Relaxed structures: LiCu4PBi2

In LiCu4PBi2, every Cu atom was replaced by Co or Zn. Each began in the structure of LiCu4PBi2, and the atoms and the lattice relaxed within its symmetry.

LiCu4PBi2 (P4/mmm), unstable to distortion according to a learned potential, relaxed in PBEsol (VASP):
{"group": "P4/mmm", "cell": {"a": 3.652, "c": 12.406}, "sites": [["Bi", "2h", 0.5, 0.5, 0.2793], ["Cu", "4i", 0, 0.5, 0.1125], ["Li", "1d", 0.5, 0.5, 0.5], ["P", "1a", 0, 0, 0]]}
